Relaxed surfaces of TaMoNiB2 (Imm2)

Miller indices refer to the conventional cell with roughly a = 3.2 Å, b = 4.6 Å, c = 7.2 Å. A slab's termination, or an adsorbate's site, needn't be the most stable one. Unless it was free, the lattice is the bulk crystal's, which may come from another functional.

A (112) slab (12 B, 6 Mo, 6 Ni and 6 Ta atoms), relaxed in r2SCAN with the first 10 atoms held:
30
Lattice="4.5524 0 0 -1.1911 5.4824 0 0 0 26.3621" pbc="T T F"
B 1.307 0.96 11.695
Ta 3.4 4.454 11.936
Ni 1.168 3.028 12.127
Mo 3.46 1.596 12.339
B 1.047 5.099 12.545
B 2.44 3.088 13.817
Ta 1.172 1.099 14.058
Ni 2.301 5.155 14.249
Mo 0.041 3.724 14.461
B 3.371 1.745 14.667
B 2.284 2.246 7.544
Ta 1.125 0.226 7.801
Ni 2.283 4.268 7.899
B 3.324 0.9 8.045
Mo 0.047 2.817 8.13
B 3.529 4.312 9.579
Ta 2.272 2.319 9.849
Ni 0.015 0.889 9.993
Mo 1.142 4.969 10.2
B -0.073 2.975 10.408
B -0.99 5.222 15.95
Ta 2.307 3.213 16.211
Ni 0.103 1.811 16.392
Mo 2.371 0.365 16.538
B -0.051 3.89 16.777
B 1.35 1.855 18.301
Ta -1.136 5.36 18.29
Ni 1.164 3.935 18.474
Mo 3.507 2.438 18.572
B 2.361 0.514 18.801

A (011) slab (8 B, 4 Mo, 4 Ni and 4 Ta atoms), relaxed in r2SCAN with the first 7 atoms held:
20
Lattice="3.2118 0 0 1.6059 4.2598 0 0 0 29.2452" pbc="T T F"
B 3.212 1.024 12.476
Mo 3.212 3.589 12.483
B 3.212 0.03 14.027
Ta 1.606 1.774 14.051
Ni 3.212 3.555 15.194
B 1.606 2.8 16.348
Mo 3.212 1.105 16.355
Ni 1.606 4.219 7.569
B 3.212 3.457 8.578
Mo 1.606 1.77 8.659
B 3.212 2.496 10.131
Ta 3.212 0.013 10.186
Ni 1.606 1.779 11.329
B 1.606 1.82 17.901
Ta 3.212 3.563 17.907
Ni 3.212 1.103 19.077
B 1.606 0.371 20.162
Mo 1.606 2.897 20.26
Ta 3.212 1.053 21.717
B 3.212 3.668 21.665

A (010) slab (12 B, 6 Mo, 6 Ni and 6 Ta atoms), relaxed in r2SCAN:
30
Lattice="3.2118 0 0 0 7.1709 0 0 0 28.2421" pbc="T T F"
B 0 3.542 7.661
Ni 0 0.034 8.42
Mo 1.606 2.212 8.392
Ta 1.606 5.049 8.373
B 0 3.601 9.402
B 1.606 7.146 9.69
Ta 0 1.472 10.663
Ni 1.606 3.591 10.69
Mo 0 5.725 10.675
B 1.606 7.153 11.562
B 0 3.57 12.055
Mo 1.606 2.141 12.976
Ta 1.606 5.06 12.971
Ni 0 7.17 12.968
B 0 3.574 13.892
B 1.606 7.159 14.35
Ta 0 1.475 15.271
Ni 1.606 3.585 15.275
Mo 0 5.726 15.266
B 1.606 7.155 16.187
B 0 3.568 16.68
Ni 0 0.006 17.553
Mo 1.606 2.139 17.567
Ta 1.606 5.057 17.579
B 0 3.56 18.552
B 1.606 0.016 18.84
Ni 1.606 3.619 19.822
Mo 0 5.798 19.85
Ta 0 1.463 19.869
B 1.606 7.127 20.581

A (121) slab (12 B, 6 Mo, 6 Ni and 6 Ta atoms), relaxed in r2SCAN with the first 10 atoms held:
30
Lattice="4.5524 0 0 -0.0376 6.4307 0 0 0 24.6803" pbc="T T F"
Mo 3.481 0.757 11.069
B 3.354 4.861 11.248
Ni 0.055 3.165 11.431
B 1.328 1.483 11.608
Ta 1.155 5.554 11.802
Mo 2.348 3.156 12.878
B 2.259 0.83 13.057
Ni 3.475 5.565 13.241
B 0.195 3.883 13.418
Ta 0.06 1.523 13.611
Mo 1.14 2.352 7.593
B 1.098 0.075 7.726
Ni 2.251 4.805 7.882
B 3.539 3.052 7.969
Ta 3.396 0.734 8.222
Mo 0.009 4.78 9.184
B 4.46 2.438 9.454
Ni 1.184 0.75 9.685
B 2.427 5.513 9.811
Ta 2.269 3.132 9.98
Mo 1.234 5.575 14.684
B 1.134 3.228 14.849
Ni 2.388 1.512 14.994
B 3.645 6.29 15.208
Ta 3.49 3.917 15.509
Mo 0.146 1.516 16.443
B 0.019 5.703 16.67
Ni 1.251 3.91 16.801
B 2.418 2.186 16.952
Ta 2.349 6.298 17.11

A (013) slab (12 B, 6 Mo, 6 Ni and 6 Ta atoms), relaxed in r2SCAN with the first 10 atoms held:
30
Lattice="3.2118 0 0 1.6059 7.776 0 0 0 26.7769" pbc="T T F"
B 1.606 0.444 11.692
Mo 1.606 4.3 12.126
Ni 1.606 7.002 12.338
Ta 3.212 1.945 12.582
B 3.212 5.773 12.964
B 3.212 4.139 13.813
Mo 1.606 0.218 14.247
Ni 1.606 2.92 14.46
Ta 1.606 5.639 14.703
B 3.212 1.691 15.085
B 3.212 0.885 7.76
Mo 3.212 4.704 7.987
Ni 3.212 7.45 8.051
Ta 1.606 2.386 8.301
B 1.606 6.18 8.689
B 1.606 4.534 9.564
Mo 3.212 0.575 10.02
Ni 3.212 3.294 10.222
Ta 3.212 6.031 10.467
B 1.606 2.07 10.814
B 3.212 0.064 15.95
Mo 3.212 3.905 16.364
Ni 3.212 6.62 16.601
Ta 1.606 1.597 16.804
B 1.606 5.374 17.212
B 1.606 3.76 18.084
Mo 1.606 7.564 18.501
Ni 3.212 2.481 18.766
Ta 3.212 5.289 18.875
B 1.606 1.152 19.099
